Relaxed structures from a DFT study of the gas-phase reaction Hf(CH3O)3Cp + Si(OH)(CH3)(OSiH3)2 → Hf(OSi(CH3)(OSiH3)2)(CH3O)2Cp + CH3OH; second reactant: a molecular model of a silanol beside a methyl, surface modeled: a low-k organosilicate

They can include metastable forms and fragments. Learned potentials proposed many of the starting structures.

A free molecule (8 C, 20 H, 1 Hf, 5 O and 3 Si atoms, singlet), relaxed in ωB97X-D3(BJ):
37
pbc="F F F"
Hf 0.387 -1.174 0.448
C 2.001 -3.896 -0.388
H 2.593 -4.369 0.416
H 1.142 -4.556 -0.614
H 2.635 -3.84 -1.291
O 1.577 -2.626 -0.006
C 0.794 -0.28 3.578
H 1.128 0.762 3.729
H -0.245 -0.362 3.948
H 1.431 -0.936 4.197
O 0.882 -0.633 2.234
C 2.016 2.082 -2.728
H 3.008 2.116 -2.253
H 2.033 1.301 -3.504
H 1.832 3.051 -3.216
Si 0.711 1.72 -1.475
O 0.966 0.333 -0.702
O 0.641 2.945 -0.375
Si 0.538 2.917 1.261
H 1.813 2.459 1.868
H 0.234 4.293 1.727
H -0.554 2.008 1.704
O -0.764 1.687 -2.209
Si -2.05 2.697 -2.121
H -1.715 4.038 -2.667
H -2.504 2.856 -0.713
H -3.153 2.101 -2.915
C -1.718 -1.262 -0.93
H -1.664 -0.873 -1.946
C -2.02 -0.498 0.231
H -2.253 0.567 0.254
C -1.952 -1.36 1.353
H -2.118 -1.073 2.391
C -1.59 -2.652 0.893
H -1.436 -3.535 1.514
C -1.456 -2.59 -0.521
H -1.172 -3.417 -1.172

The products' complex (9 C, 24 H, 1 Hf, 6 O and 3 Si atoms, singlet), relaxed in ωB97X-D3(BJ):
43
pbc="F F F"
Hf -0.584 0.752 0.177
C -2.954 -0.449 1.846
H -2.666 -1.484 1.587
H -3.805 -0.161 1.2
H -3.312 -0.446 2.891
O -1.874 0.432 1.696
C 1.223 1.896 2.844
H 1.434 0.845 3.089
H 2.018 2.264 2.185
H 1.19 2.504 3.763
O -0.011 2.023 2.133
C -1.967 -1.695 -1.335
H -1.893 -1.522 -2.424
H -2.98 -1.39 -1.011
H -1.865 -2.779 -1.159
O -0.972 -0.995 -0.644
C -2.274 2.101 -1.126
H -3.327 1.842 -1.008
C -1.548 3.023 -0.332
H -1.94 3.59 0.513
C -0.209 3.041 -0.796
H 0.606 3.627 -0.37
C -0.105 2.133 -1.88
H 0.802 1.891 -2.433
C -1.382 1.553 -2.083
H -1.626 0.799 -2.83
C 4.085 -0.506 0.188
H 4.424 0.44 -0.261
H 4.228 -0.441 1.278
H 4.723 -1.317 -0.195
Si 2.309 -0.82 -0.219
O 1.356 0.336 0.383
H -0.744 1.606 2.625
O 1.864 -2.276 0.393
Si 0.628 -2.864 1.288
H -0.349 -3.604 0.454
H 1.202 -3.816 2.277
H -0.058 -1.782 2.041
O 2.16 -0.891 -1.85
Si 1.249 -1.686 -2.949
H 0.611 -2.896 -2.376
H 0.202 -0.786 -3.497
H 2.133 -2.095 -4.073

The reactants' complex (9 C, 24 H, 1 Hf, 6 O and 3 Si atoms, singlet), relaxed in ωB97X-D3(BJ):
43
pbc="F F F"
Hf -0.016 -0.187 -0.97
C -0.785 -2.216 1.104
H 0.022 -2.917 0.828
H -1.676 -2.475 0.502
H -1.038 -2.383 2.165
O -0.389 -0.877 0.901
C 2.753 0.307 -2.355
H 3.745 0.652 -2.012
H 2.795 -0.789 -2.483
H 2.563 0.761 -3.347
O 1.761 0.674 -1.433
C 0.534 -3.086 -2.385
H 0.205 -3.943 -1.77
H 1.541 -3.317 -2.777
H -0.153 -3.004 -3.249
O 0.552 -1.915 -1.636
C -1.95 -0.62 -2.54
H -2.059 -1.626 -2.945
C -2.526 -0.14 -1.34
H -3.153 -0.709 -0.654
C -2.115 1.205 -1.165
H -2.36 1.844 -0.317
C -1.29 1.558 -2.263
H -0.792 2.517 -2.407
C -1.182 0.428 -3.112
H -0.599 0.368 -4.032
C 0.892 3.584 2.472
H 1.92 3.788 2.134
H 0.221 4.329 2.018
H 0.863 3.714 3.564
Si 0.373 1.874 2.019
O 0.452 1.696 0.362
H 1.31 1.793 -0.103
O -1.184 1.647 2.401
Si -2.148 0.415 2.907
H -2.948 -0.146 1.794
H -1.369 -0.641 3.592
H -3.095 1.009 3.889
O 1.364 0.808 2.73
Si 2.048 -0.671 2.505
H 1.207 -1.757 3.053
H 2.386 -0.908 1.08
H 3.32 -0.645 3.276
